Relaxed point defects in KZnP (P63/mmc)

Each is one defect in a periodic cell, named by the atoms that it adds and removes. Nearby atoms may have rearranged, and its site needn't be the most stable one. Unless it was free, the lattice is the bulk crystal's, which may come from another functional.

One P vacancy (K18P17Zn18, charge +3), relaxed in r2SCAN:
53
Lattice="0 0 10.1476 12.1827 0 0 6.0914 10.5506 0" pbc="T T T"
Zn 2.602 0.846 2.536
Zn 9.581 0.844 2.535
Zn 6.088 1.122 2.536
P 4.132 2.411 2.541
P 8.051 2.407 2.527
Zn 4.12 4.718 2.536
Zn 8.067 4.714 2.535
Zn 12.187 5.34 2.536
P 6.095 5.869 2.533
P 10.059 5.879 2.534
P 14.312 5.885 2.534
Zn 6.094 8.154 2.536
Zn 10.19 8.214 2.536
Zn 14.179 8.219 2.535
P 8.103 9.287 2.536
P 16.268 9.289 2.536
P 12.183 9.372 2.534
K 2.084 3.549 5.144
K 10.102 3.546 5.144
K 6.095 10.49 5.147
K 6.094 3.524 5.155
K 4.07 7.032 5.153
K 8.118 7.029 5.152
K 12.185 7.094 5.228
K 10.207 10.516 5.229
K 14.16 10.517 5.229
P 2.031 1.179 7.609
P 6.095 1.182 7.608
P 10.161 1.179 7.608
Zn 4.064 2.356 7.609
Zn 8.127 2.355 7.609
Zn 12.188 2.352 7.609
P 4.067 4.694 7.606
P 8.124 4.693 7.608
P 12.188 4.69 7.607
Zn 6.096 5.868 7.608
Zn 10.151 5.863 7.608
Zn 14.224 5.865 7.608
P 6.095 8.209 7.608
P 10.15 8.207 7.608
P 14.224 8.208 7.608
Zn 8.12 9.382 7.609
Zn 12.186 9.383 7.608
Zn 16.254 9.383 7.609
K 12.186 7.093 9.987
K 10.207 10.516 9.988
K 14.16 10.517 9.986
K 2.086 3.548 10.073
K 6.093 3.523 10.06
K 10.103 3.549 10.071
K 4.07 7.032 10.063
K 8.117 7.03 10.064
K 6.096 10.489 10.069

One P vacancy (K18P17Zn18, charge -3), relaxed in r2SCAN:
53
Lattice="0 0 10.1476 12.1827 0 0 6.0914 10.5506 0" pbc="T T T"
K 6.135 3.49 0.046
K 10.198 3.482 0.034
K 4.12 7.011 0.029
K 8.178 7.004 0.036
K 2.1 3.456 0.102
K 12.236 6.99 0.065
K 6.182 10.535 0.113
K 14.273 10.543 0.072
K 3.962 0.057 0.196
Zn 10.217 1.03 2.522
Zn 6.08 1.241 2.54
P 8.167 2.282 2.544
P 4.057 2.358 2.527
Zn 4.162 4.647 2.536
Zn 8.203 4.625 2.537
P 6.177 5.807 2.545
P 10.23 5.822 2.541
P 14.343 5.913 2.511
Zn 6.169 8.131 2.531
Zn 10.1 8.163 2.538
Zn 14.226 8.199 2.528
P 16.255 9.247 2.524
P 8.114 9.358 2.53
P 12.175 9.373 2.535
Zn 12.056 2.425 2.559
Zn 12.371 4.706 2.551
K 3.957 0.058 4.87
K 2.102 3.46 4.969
K 6.135 3.489 5.025
K 10.191 3.487 5.043
K 4.108 7.005 5.026
K 8.172 7.001 5.035
K 12.232 6.982 4.998
K 6.179 10.531 4.953
K 14.273 10.538 4.996
P 2.076 1.148 7.611
P 10.195 1.144 7.609
P 6.132 1.161 7.609
Zn 4.102 2.317 7.613
Zn 8.172 2.311 7.611
Zn 12.228 2.333 7.595
P 4.108 4.668 7.61
P 8.168 4.665 7.608
P 12.236 4.685 7.615
Zn 6.14 5.844 7.608
Zn 10.211 5.844 7.618
Zn 14.253 5.851 7.602
P 6.135 8.193 7.599
P 10.197 8.188 7.604
P 14.243 8.196 7.606
Zn 8.175 9.365 7.608
Zn 12.208 9.378 7.618
Zn 16.279 9.369 7.608

One interstitial P atom (K18P19Zn18, charge +1), loosely relaxed in r2SCAN:
55
Lattice="0 0 10.1476 12.1827 0 0 6.0914 10.5506 0" pbc="T T T"
P 11.715 2.477 1.677
Zn 9.982 1.026 2.378
Zn 6.091 1.103 2.537
P 8.077 2.37 2.461
Zn 4.053 4.706 2.528
Zn 8.112 4.718 2.541
Zn 12.148 4.762 2.465
P 14.216 5.845 2.486
P 6.079 5.851 2.543
Zn 6.085 8.182 2.535
Zn 10.172 8.18 2.545
Zn 14.189 8.164 2.517
P 8.131 9.295 2.489
P 12.184 9.352 2.53
P 4.099 2.356 2.614
P 10.113 5.87 2.586
P 16.224 9.32 2.569
Zn 2.204 0.988 2.736
P 12.702 2.409 3.495
K 6.103 3.52 5.101
K 10.151 3.527 5.079
K 8.115 7.045 5.088
K 12.205 6.982 5.077
K 16.24 7.034 5.111
K 14.207 10.525 5.09
K 6.074 10.374 5.199
K 10.183 10.522 5.159
K 2.35 3.74 5.333
Zn 8.116 2.343 7.546
P 8.112 4.704 7.483
Zn 10.163 5.878 7.541
P 2.046 1.18 7.639
P 6.097 1.17 7.609
P 10.151 1.176 7.568
Zn 12.192 2.355 7.605
P 12.191 4.701 7.624
Zn 6.101 5.874 7.615
P 6.097 8.204 7.627
P 10.156 8.208 7.601
P 14.215 8.21 7.604
Zn 8.138 9.385 7.613
Zn 12.184 9.371 7.606
Zn 16.236 9.38 7.613
Zn 4.082 2.347 7.677
Zn 14.218 5.881 7.683
P 4.089 4.709 7.758
K 9.876 3.693 9.899
K 6.106 10.428 10.04
K 2.047 3.511 10.131
K 6.089 3.52 10.123
K 8.128 7.03 10.11
K 12.156 7.01 10.121
K 16.249 7.045 10.138
K 10.153 10.529 10.132
K 14.182 10.523 10.062

One interstitial P atom (K18P19Zn18, charge -3), relaxed in r2SCAN:
55
Lattice="0 0 10.1476 12.1827 0 0 6.0914 10.5506 0" pbc="T T T"
K 8.12 0 0.029
K 4.064 7.03 0.031
K 12.182 7.031 0.03
K 14.207 3.918 0.136
K 10.493 10.341 0.129
K 17.935 10.346 0.135
Zn 2.03 1.172 1.88
P 12.167 2.355 2.529
P 8.124 9.347 2.525
Zn 6.088 1.211 2.569
Zn 10.154 1.21 2.568
P 4.069 2.349 2.558
P 8.121 2.347 2.592
Zn 4.096 4.661 2.582
Zn 8.114 4.678 2.604
Zn 12.144 4.666 2.586
P 10.139 5.847 2.637
P 6.095 5.852 2.62
P 14.214 5.881 2.623
Zn 6.128 8.178 2.579
Zn 10.116 8.173 2.573
Zn 14.21 8.197 2.609
P 12.203 9.36 2.609
P 16.217 9.359 2.607
K 10.278 10.466 4.937
K 18.156 10.474 4.933
K 14.21 3.67 4.953
K 8.122 0.025 5.134
K 4.083 7.023 5.142
K 12.164 7.023 5.145
K 10.285 3.442 5.247
K 8.125 7.17 5.239
K 5.953 3.437 5.251
P 2.035 1.17 6.353
Zn 14.217 5.875 7.625
P 14.221 8.219 7.612
Zn 12.184 9.387 7.622
Zn 16.257 9.389 7.622
P 6.049 1.169 7.681
P 10.2 1.173 7.678
Zn 8.123 2.302 7.679
P 4.029 4.666 7.687
P 8.123 4.69 7.664
P 12.221 4.668 7.69
Zn 6.058 5.885 7.68
Zn 10.186 5.884 7.678
P 6.115 8.25 7.678
P 10.141 8.25 7.686
Zn 3.686 2.134 7.782
Zn 12.557 2.138 7.783
Zn 8.124 9.797 7.785
P 2.03 1.178 9.433
K 5.991 3.458 10.106
K 10.243 3.463 10.106
K 8.118 7.121 10.114

P in place of one K atom (K17P19Zn18, charge +2), relaxed in r2SCAN:
54
Lattice="0 0 10.1476 12.1827 0 0 6.0914 10.5506 0" pbc="T T T"
K 4.006 0.034 0.02
K 6.095 3.465 0.027
K 16.072 6.754 0.004
K 8.28 6.946 0.057
P 5.787 9.636 0.207
P 16.401 9.357 1.825
Zn 6.271 8.129 2.343
Zn 14.222 8.135 2.319
Zn 10.266 1.228 2.371
Zn 2.045 1.15 2.49
Zn 6.121 1.163 2.507
P 4.092 2.312 2.535
P 8.172 2.291 2.508
Zn 8.182 4.656 2.541
P 10.2 5.833 2.539
Zn 10.248 8.165 2.545
P 12.261 9.37 2.465
P 12.248 2.342 2.629
Zn 4.089 4.644 2.55
Zn 12.215 4.674 2.556
P 6.122 5.822 2.622
P 14.259 5.834 2.579
P 8.226 9.349 2.6
K 0.022 0.037 5.044
K 4.066 0.003 5.089
K 8.076 0.016 5.058
K 6.093 3.521 5.067
K 10.173 3.535 5.056
K 14.211 3.521 5.074
K 8.182 7.018 5.072
K 12.197 7.045 5.07
K 16.219 7.014 5.086
P 10.111 1.24 7.426
P 2.008 1.221 7.49
Zn 8.071 2.393 7.542
P 6.063 1.213 7.568
Zn 12.16 2.337 7.604
Zn 4.043 2.361 7.566
P 4.013 4.725 7.588
P 12.147 4.7 7.616
P 8.105 4.765 7.635
Zn 10.152 5.9 7.625
Zn 14.149 5.873 7.613
P 14.161 8.224 7.607
Zn 12.121 9.414 7.611
P 10.08 8.245 7.662
Zn 6.042 5.781 7.819
Zn 8.092 9.498 7.831
Zn 16.074 9.517 7.771
P 5.975 8.438 8.486
K 8.025 0.111 10.067
K 1.952 3.382 10.132
K 10.219 3.445 10.1
K 12.147 7.01 10.108

P in place of one K atom (K17P19Zn18, charge +4), relaxed in r2SCAN:
54
Lattice="0 0 10.1476 12.1827 0 0 6.0914 10.5506 0" pbc="T T T"
K 8.195 6.829 0.01
K 6.083 3.43 0.06
P 6.047 9.677 0.605
P 7.827 9.457 1.935
P 16.461 9.428 1.993
Zn 14.139 8.135 2.313
Zn 1.954 1.292 2.418
Zn 10.223 1.285 2.428
Zn 10.388 8.072 2.366
P 12.218 9.428 2.413
Zn 6.091 1.204 2.506
P 4.04 2.292 2.541
P 8.138 2.297 2.537
P 14.246 5.867 2.548
Zn 6.087 7.96 2.549
P 12.177 2.439 2.631
Zn 4.026 4.622 2.566
Zn 8.138 4.621 2.568
Zn 12.196 4.764 2.555
P 10.119 5.841 2.566
P 6.085 5.722 2.71
K 12.177 0.086 5.029
K 6.085 3.399 5.018
K 10.128 10.539 5.05
K 10.17 3.537 5.071
K 14.188 3.539 5.069
K 8.179 6.97 5.109
K 16.187 6.975 5.114
K 12.203 7.07 5.08
K 14.217 10.546 5.056
P 2.024 1.237 7.485
P 6.084 1.197 7.547
P 10.139 1.245 7.48
Zn 4.065 2.319 7.54
Zn 8.095 2.333 7.538
Zn 12.173 2.334 7.614
P 3.973 4.684 7.593
P 8.205 4.695 7.612
P 12.18 4.708 7.585
Zn 6.087 5.358 7.641
Zn 10.198 5.905 7.608
Zn 14.162 5.902 7.608
P 10.109 8.25 7.615
P 14.223 8.252 7.606
Zn 12.161 9.407 7.595
Zn 8.177 9.518 7.887
Zn 16.139 9.524 7.881
P 6.066 8.805 8.791
K 12.194 6.997 10.026
K 4.114 0.095 10.111
K 8.066 0.121 10.095
K 10.223 3.445 10.106
K 14.134 3.438 10.102
K 3.991 6.799 10.139

P in place of one K atom (K17P19Zn18, charge -4), relaxed in r2SCAN:
54
Lattice="0 0 10.1476 12.1827 0 0 6.0914 10.5506 0" pbc="T T T"
K 9.802 10.52 0.003
K 14.554 10.523 0.01
K 12.183 7.043 0.058
Zn 6.09 8.691 1.946
Zn 4.12 4.69 2.441
Zn 8.061 4.691 2.441
P 6.091 5.924 2.375
Zn 6.083 1.157 2.517
P 4.049 2.342 2.517
P 8.119 2.344 2.507
P 10.144 5.853 2.485
P 14.219 5.857 2.487
Zn 1.997 1.141 2.61
Zn 10.172 1.15 2.613
Zn 12.183 4.692 2.573
Zn 10.147 8.22 2.564
Zn 14.213 8.226 2.57
P 12.177 9.376 2.576
P 12.179 2.384 2.72
P 8.196 9.392 2.841
P 16.164 9.403 2.845
K 6.087 3.5 5.044
K 8.153 6.993 4.962
K 16.21 6.994 4.952
K 10.12 3.564 5.074
K 14.233 3.568 5.074
K 12.177 7.067 5.141
K 6.088 10.48 5.073
K 10.114 10.45 5.231
K 14.241 10.453 5.231
P 6.088 8.009 6.943
P 2.007 1.21 7.369
P 10.161 1.21 7.381
Zn 12.176 2.357 7.541
Zn 6.089 5.817 7.49
P 6.087 1.147 7.645
Zn 4.024 2.307 7.575
Zn 8.146 2.311 7.588
P 4.047 4.65 7.63
P 8.131 4.651 7.645
P 12.183 4.73 7.637
Zn 10.138 5.915 7.687
Zn 14.226 5.918 7.684
P 10.073 8.243 7.777
P 14.295 8.248 7.772
Zn 12.182 9.318 7.777
Zn 7.644 9.443 8.033
Zn 16.707 9.443 8.038
P 6.087 9.748 9.947
K 10.27 3.312 10.141
K 14.094 3.313 10.136
K 6.084 3.466 10.084
K 4.147 7.045 10.111
K 8.034 7.043 10.107

P in place of one K atom (K17P19Zn18, charge -3, atomic moments summing to 0.5 μB), relaxed in r2SCAN:
54
Lattice="0 0 10.1476 12.1827 0 0 6.0914 10.5506 0" pbc="T T T"
K 9.898 10.541 0.028
K 14.462 10.541 0.032
K 12.181 7.05 0.057
Zn 6.089 8.484 1.982
P 6.088 5.917 2.415
Zn 6.086 1.164 2.53
P 4.052 2.346 2.53
P 8.119 2.349 2.522
Zn 4.102 4.693 2.473
Zn 8.072 4.698 2.474
P 10.148 5.859 2.515
P 14.214 5.862 2.517
Zn 2.003 1.146 2.597
Zn 10.169 1.151 2.599
P 12.179 2.366 2.647
Zn 12.182 4.688 2.563
Zn 10.144 8.225 2.568
Zn 14.216 8.23 2.573
P 12.178 9.382 2.583
P 8.168 9.391 2.767
P 16.192 9.397 2.775
K 6.087 3.507 5.049
K 8.115 7.045 4.993
K 16.245 7.044 4.99
K 10.133 3.555 5.068
K 14.222 3.557 5.069
K 12.178 7.073 5.126
K 6.089 10.48 5.077
K 10.111 10.487 5.196
K 14.247 10.489 5.196
P 6.088 8.064 7.133
P 2.024 1.222 7.422
P 10.151 1.224 7.434
Zn 6.09 5.818 7.521
Zn 4.04 2.338 7.585
Zn 8.136 2.337 7.59
Zn 12.178 2.355 7.554
P 4.045 4.676 7.605
P 8.133 4.675 7.609
P 12.181 4.732 7.624
P 6.088 1.166 7.65
Zn 10.143 5.921 7.67
Zn 14.219 5.921 7.668
P 10.084 8.257 7.759
P 14.28 8.257 7.754
Zn 12.182 9.349 7.752
Zn 7.828 9.443 7.964
Zn 16.524 9.443 7.969
P 6.082 9.424 9.803
K 10.234 3.37 10.139
K 14.125 3.368 10.137
K 6.087 3.487 10.104
K 4.061 6.988 10.134
K 8.112 6.989 10.129

K in place of one P atom (K19P17Zn18, charge +2), relaxed in r2SCAN:
54
Lattice="0 0 10.1476 12.1827 0 0 6.0914 10.5506 0" pbc="T T T"
Zn 9.32 0.836 2.543
Zn 2.754 0.923 2.537
Zn 6.102 1.216 2.537
K 12.093 1.592 2.51
P 4.201 2.533 2.52
P 8.004 2.546 2.541
Zn 12.202 4.751 2.537
Zn 4.047 4.879 2.537
Zn 8.157 4.901 2.538
P 6.098 5.962 2.535
P 10.196 5.957 2.541
P 14.199 5.953 2.532
Zn 14.168 8.248 2.537
Zn 6.105 8.255 2.539
Zn 10.196 8.261 2.538
P 8.136 9.394 2.537
P 16.234 9.361 2.545
P 12.187 9.462 2.541
K 2.106 3.59 5.11
K 6.095 3.577 5.122
K 10.089 3.593 5.123
K 8.15 7.046 5.125
K 12.189 7.007 5.091
K 16.225 7.042 5.123
K 10.228 10.527 5.219
K 6.101 10.411 5.291
K 14.132 10.512 5.251
P 2.039 1.174 7.611
P 6.096 1.179 7.612
P 10.158 1.172 7.617
Zn 4.07 2.362 7.611
Zn 8.125 2.361 7.611
Zn 12.191 2.359 7.612
P 4.066 4.698 7.605
P 8.127 4.699 7.61
P 12.187 4.686 7.61
Zn 6.096 5.856 7.609
Zn 10.167 5.859 7.61
Zn 14.209 5.853 7.611
P 6.098 8.188 7.608
P 10.162 8.193 7.613
P 14.21 8.189 7.615
Zn 8.15 9.368 7.611
Zn 12.183 9.359 7.612
Zn 16.229 9.361 7.611
K 6.102 10.398 9.926
K 10.23 10.53 10.003
K 14.134 10.515 9.977
K 2.107 3.592 10.106
K 6.098 3.579 10.096
K 10.084 3.601 10.097
K 8.149 7.048 10.097
K 12.188 7.008 10.133
K 16.224 7.039 10.098

K in place of one P atom (K19P17Zn18, charge +4), relaxed in r2SCAN:
54
Lattice="0 0 10.1476 12.1827 0 0 6.0914 10.5506 0" pbc="T T T"
Zn 2.756 0.773 2.532
Zn 9.413 0.757 2.531
Zn 6.093 1.123 2.53
K 12.152 2.259 2.502
P 4.149 2.433 2.523
P 8.041 2.431 2.498
Zn 4.132 4.732 2.528
Zn 8.06 4.73 2.526
Zn 12.188 5.476 2.53
P 6.097 5.88 2.527
P 10.049 5.885 2.516
P 14.324 5.883 2.524
Zn 6.096 8.155 2.532
Zn 10.198 8.222 2.531
Zn 14.174 8.215 2.532
P 8.099 9.285 2.525
P 16.271 9.28 2.527
P 12.188 9.377 2.531
K 6.094 3.529 5.148
K 4.07 7.031 5.148
K 8.117 7.033 5.145
K 2.165 3.597 5.215
K 10.022 3.599 5.217
K 12.186 7.101 5.243
K 6.096 10.391 5.235
K 10.218 10.514 5.249
K 14.151 10.509 5.253
P 2.032 1.18 7.595
P 6.094 1.181 7.595
P 10.158 1.179 7.59
Zn 4.077 2.356 7.599
Zn 8.112 2.354 7.595
Zn 12.186 2.351 7.593
P 4.077 4.701 7.594
P 8.112 4.7 7.589
P 12.187 4.691 7.591
Zn 6.095 5.869 7.596
Zn 10.146 5.874 7.597
Zn 14.227 5.874 7.599
P 6.094 8.197 7.595
P 10.15 8.206 7.597
P 14.221 8.206 7.599
Zn 8.13 9.375 7.599
Zn 12.185 9.382 7.6
Zn 16.241 9.373 7.597
K 10.214 10.516 9.95
K 14.152 10.515 9.944
K 6.093 3.532 10.037
K 2.167 3.6 9.971
K 10.019 3.602 9.962
K 4.071 7.032 10.045
K 8.115 7.033 10.044
K 12.184 7.098 9.953
K 6.092 10.389 9.953

K in place of one P atom (K19P17Zn18, charge -2), relaxed in r2SCAN:
54
Lattice="0 0 10.1476 12.1827 0 0 6.0914 10.5506 0" pbc="T T T"
K 6.084 3.481 0.014
K 8.066 7.059 0.04
K 5.992 10.373 0.004
K 12.173 7.012 0.071
K 10.088 10.542 0.06
K 14.275 10.527 0.132
K 12.148 3.447 1.418
Zn 1.881 1.094 2.076
P 14.28 5.784 2.176
P 10.157 5.802 2.324
Zn 6.114 1.164 2.549
P 4.067 2.272 2.533
Zn 4.092 4.616 2.475
Zn 8.14 4.632 2.535
P 6.107 5.794 2.533
Zn 10.137 8.127 2.55
Zn 14.247 8.108 2.467
P 8.171 2.28 2.561
Zn 6.098 8.128 2.599
P 12.202 9.319 2.557
P 16.25 9.3 2.596
P 8.136 9.297 2.678
Zn 10.415 1.181 2.772
Zn 12.297 5.338 3.504
K 4.02 0.018 4.947
K 8.196 0.009 4.993
K 2.033 3.387 4.994
K 6.111 3.492 4.977
K 16.115 6.929 4.983
K 8.164 6.953 5.044
K 10.195 3.551 5.105
K 6.142 10.492 5.057
K 12.092 7.502 5.336
P 2.036 1.143 7.494
Zn 4.069 2.308 7.482
Zn 8.108 2.306 7.539
P 4.049 4.669 7.455
P 8.099 4.675 7.521
Zn 6.071 5.841 7.531
P 6.088 1.163 7.623
Zn 14.15 5.82 7.629
P 6.086 8.177 7.561
Zn 16.23 9.346 7.595
Zn 8.118 9.361 7.596
P 10.138 1.138 7.655
Zn 12.184 2.305 7.71
Zn 10.159 5.839 7.711
P 10.136 8.199 7.747
P 14.207 8.191 7.682
Zn 12.182 9.402 7.742
P 12.155 4.621 7.988
K 2.451 3.44 9.954
K 9.7 3.476 9.999
K 4.127 7.031 10.118

K in place of one P atom (K19P17Zn18, charge +3, atomic moments summing to 0.5 μB), relaxed in r2SCAN:
54
Lattice="0 0 10.1476 12.1827 0 0 6.0914 10.5506 0" pbc="T T T"
Zn 9.327 0.806 2.54
Zn 2.795 0.854 2.538
Zn 6.098 1.19 2.537
K 12.128 1.76 2.524
P 4.183 2.511 2.538
P 8.014 2.516 2.532
Zn 4.085 4.836 2.537
Zn 8.119 4.845 2.537
Zn 12.191 5.023 2.538
P 6.1 5.942 2.536
P 10.134 5.944 2.539
P 14.249 5.935 2.534
Zn 6.096 8.23 2.537
Zn 14.165 8.245 2.537
Zn 10.198 8.259 2.537
P 16.246 9.344 2.541
P 8.116 9.362 2.534
P 12.186 9.44 2.538
K 6.096 3.558 5.146
K 8.136 7.04 5.142
K 16.237 7.036 5.141
K 2.124 3.595 5.16
K 10.064 3.597 5.169
K 12.186 7.051 5.158
K 10.228 10.52 5.249
K 6.096 10.395 5.289
K 14.139 10.51 5.266
P 2.037 1.174 7.613
P 6.096 1.178 7.611
P 10.159 1.173 7.613
Zn 4.073 2.358 7.611
Zn 8.121 2.357 7.611
Zn 12.19 2.355 7.611
P 4.068 4.696 7.608
P 8.124 4.697 7.61
P 12.187 4.686 7.611
Zn 6.096 5.856 7.61
Zn 10.16 5.863 7.61
Zn 14.215 5.859 7.61
P 6.097 8.185 7.609
P 10.158 8.196 7.61
P 14.214 8.193 7.611
Zn 8.142 9.366 7.611
Zn 12.185 9.365 7.611
Zn 16.233 9.36 7.611
K 6.096 10.387 9.93
K 10.229 10.52 9.973
K 14.139 10.512 9.958
K 2.126 3.595 10.06
K 6.094 3.559 10.074
K 10.062 3.602 10.051
K 8.135 7.04 10.079
K 16.236 7.036 10.079
K 12.186 7.051 10.064

K in place of one P atom (K19P17Zn18, charge +1, atomic moments summing to 0.5 μB), loosely relaxed in r2SCAN:
54
Lattice="0 0 10.1476 12.1827 0 0 6.0914 10.5506 0" pbc="T T T"
K 4.051 0.054 0.03
K 12.183 7.012 0.019
K 12.112 1.685 1.716
P 4.14 2.464 2.414
P 8.142 9.455 2.416
Zn 6.075 1.216 2.531
Zn 12.211 4.742 2.48
Zn 4.078 4.79 2.543
P 6.108 5.943 2.515
P 14.232 5.938 2.546
Zn 10.159 8.274 2.536
P 8.026 2.503 2.552
Zn 8.162 4.867 2.573
P 10.195 5.954 2.606
Zn 6.184 8.25 2.573
Zn 14.196 8.248 2.554
P 12.198 9.446 2.586
P 16.275 9.36 2.556
Zn 9.444 0.866 2.669
Zn 2.436 1.102 3.036
K 6.067 3.544 5.084
K 10.182 3.523 5.086
K 14.23 3.583 5.112
K 12.195 7.011 5.076
K 16.239 7.034 5.077
K 8.161 7.073 5.089
K 0.032 0.019 5.178
K 10.243 10.506 5.233
K 14.115 10.508 5.266
P 6.108 8.176 7.474
Zn 4.057 2.35 7.645
Zn 8.125 2.352 7.624
P 4.067 4.695 7.59
P 8.131 4.692 7.561
P 12.183 4.686 7.632
Zn 6.098 5.849 7.556
Zn 10.168 5.866 7.588
Zn 14.209 5.859 7.607
P 10.165 8.2 7.628
P 14.213 8.194 7.63
Zn 8.157 9.379 7.6
Zn 16.241 9.355 7.58
P 6.089 1.179 7.654
P 10.16 1.164 7.726
Zn 12.189 2.35 7.705
Zn 12.178 9.369 7.668
P 2.029 1.172 7.753
K 6.115 10.124 9.877
K 6.109 3.578 10.11
K 2.169 3.65 10.107
K 10.015 3.679 10.089
K 4.055 7.02 10.121
K 8.167 7.026 10.103
K 14.145 10.525 10.056

K in place of one P atom (K19P17Zn18, charge -1, atomic moments summing to 0.5 μB), relaxed in r2SCAN:
54
Lattice="0 0 10.1476 12.1827 0 0 6.0914 10.5506 0" pbc="T T T"
K 6.097 3.494 0.02
K 8.076 7.045 0.006
K 6.088 10.406 0.012
K 10.12 10.509 0.046
K 12.175 7.01 0.075
K 14.249 10.511 0.054
K 12.184 3.401 1.314
P 14.249 5.803 2.266
Zn 2.006 1.104 2.353
Zn 10.212 1.114 2.384
P 10.156 5.803 2.351
Zn 4.077 4.663 2.512
Zn 8.137 4.66 2.54
P 6.105 5.809 2.533
Zn 10.142 8.128 2.526
Zn 14.223 8.125 2.515
Zn 6.099 1.147 2.578
P 4.069 2.305 2.552
P 8.127 2.302 2.578
Zn 6.088 8.141 2.584
P 8.13 9.305 2.636
P 12.182 9.332 2.571
P 16.233 9.301 2.626
Zn 12.244 5.164 3.475
K 12.178 0.02 5.007
K 6.096 3.509 5.004
K 8.165 6.976 5.046
K 16.167 6.958 5.029
K 10.119 10.54 5.015
K 14.251 10.535 5.012
K 2.086 3.439 5.085
K 10.147 3.474 5.088
K 12.143 7.36 5.299
Zn 4.082 2.313 7.527
Zn 8.106 2.315 7.528
P 4.067 4.679 7.498
P 8.103 4.681 7.509
Zn 6.084 5.855 7.536
P 10.146 1.15 7.603
P 2.034 1.151 7.572
P 6.094 1.154 7.622
P 6.089 8.19 7.558
Zn 8.117 9.365 7.592
Zn 16.242 9.362 7.586
Zn 12.181 2.32 7.699
Zn 10.166 5.836 7.68
Zn 14.174 5.831 7.675
P 10.14 8.195 7.69
P 14.216 8.193 7.671
Zn 12.181 9.381 7.695
P 12.168 4.632 7.969
K 2.497 3.481 9.97
K 9.681 3.486 9.987
K 4.115 7.051 10.13

K in place of one Zn atom (K19P18Zn17, charge -1), loosely relaxed in r2SCAN:
54
Lattice="0 0 10.1476 12.1827 0 0 6.0914 10.5506 0" pbc="T T T"
K 2.266 3.666 0
K 9.882 3.732 0.055
K 6.125 10.203 0.057
P 12.18 2.341 2.264
Zn 2.028 1.17 2.466
Zn 6.088 1.17 2.494
Zn 10.151 1.168 2.468
P 4.06 2.342 2.518
P 8.116 2.345 2.502
Zn 12.184 4.682 2.47
Zn 10.155 8.202 2.525
Zn 14.211 8.201 2.504
P 12.181 9.377 2.467
P 16.243 9.369 2.52
Zn 4.058 4.682 2.589
Zn 8.107 4.688 2.602
P 6.085 5.855 2.588
P 10.148 5.86 2.567
P 14.213 5.859 2.552
Zn 6.089 8.186 2.6
P 8.123 9.369 2.555
K 14.137 10.508 5.016
K 12.209 0.082 5.122
K 6.091 3.49 5.112
K 10.267 3.493 5.149
K 8.148 7.046 5.121
K 16.22 7.045 5.115
K 12.191 7.077 5.073
K 10.195 10.537 5.062
K 14.09 3.456 5.192
P 10.029 1.094 7.225
P 2.137 1.107 7.409
Zn 8.123 2.306 7.534
P 12.19 4.837 7.462
Zn 16.209 9.396 7.537
P 6.097 1.183 7.645
Zn 4.071 2.306 7.567
P 4.061 4.693 7.58
P 8.136 4.692 7.598
Zn 6.098 5.865 7.601
Zn 10.188 5.913 7.578
Zn 14.192 5.916 7.586
P 6.099 8.211 7.612
Zn 8.171 9.392 7.567
Zn 12.193 9.393 7.621
P 10.161 8.22 7.651
P 14.223 8.222 7.675
K 12.099 2.293 8.889
K 4.057 0.007 10.078
K 8.151 0.021 10.064
K 6.088 3.505 10.088
K 8.135 7.042 10.103
K 12.187 7.038 10.09
K 16.236 7.034 10.098

Zn in place of one P atom (K18P17Zn19, charge +3), loosely relaxed in r2SCAN:
54
Lattice="0 0 10.1476 12.1827 0 0 6.0914 10.5506 0" pbc="T T T"
Zn 2.382 0.966 2.522
Zn 9.806 0.968 2.521
Zn 6.095 1.148 2.534
Zn 12.182 2.346 2.512
P 4.097 2.386 2.517
P 8.089 2.389 2.524
Zn 4.097 4.707 2.536
Zn 8.082 4.707 2.533
Zn 12.18 5.094 2.522
P 6.092 5.847 2.526
P 10.084 5.881 2.532
P 14.274 5.879 2.524
Zn 6.092 8.138 2.532
Zn 10.197 8.246 2.535
Zn 14.173 8.244 2.532
P 8.084 9.308 2.528
P 16.283 9.309 2.526
P 12.186 9.39 2.532
K 6.092 3.515 5.132
K 4.065 7.028 5.138
K 8.122 7.024 5.141
K 2.11 3.561 5.161
K 10.078 3.555 5.164
K 12.185 7.078 5.18
K 6.091 10.459 5.169
K 10.2 10.533 5.18
K 14.175 10.534 5.18
P 2.034 1.178 7.59
P 6.094 1.18 7.598
P 10.158 1.18 7.6
Zn 4.07 2.349 7.596
Zn 8.118 2.347 7.6
Zn 12.187 2.348 7.596
P 4.069 4.698 7.59
P 8.122 4.695 7.598
P 12.187 4.694 7.594
Zn 6.095 5.861 7.6
Zn 10.152 5.868 7.602
Zn 14.22 5.868 7.598
P 6.093 8.204 7.597
P 10.153 8.212 7.604
P 14.219 8.211 7.602
Zn 8.126 9.375 7.6
Zn 12.186 9.382 7.603
Zn 16.242 9.376 7.601
K 2.118 3.562 10.027
K 10.072 3.567 10.029
K 12.184 7.077 10.022
K 6.094 10.452 10.021
K 10.195 10.536 10.019
K 14.173 10.536 10.021
K 6.091 3.516 10.067
K 4.063 7.024 10.063
K 8.119 7.027 10.062
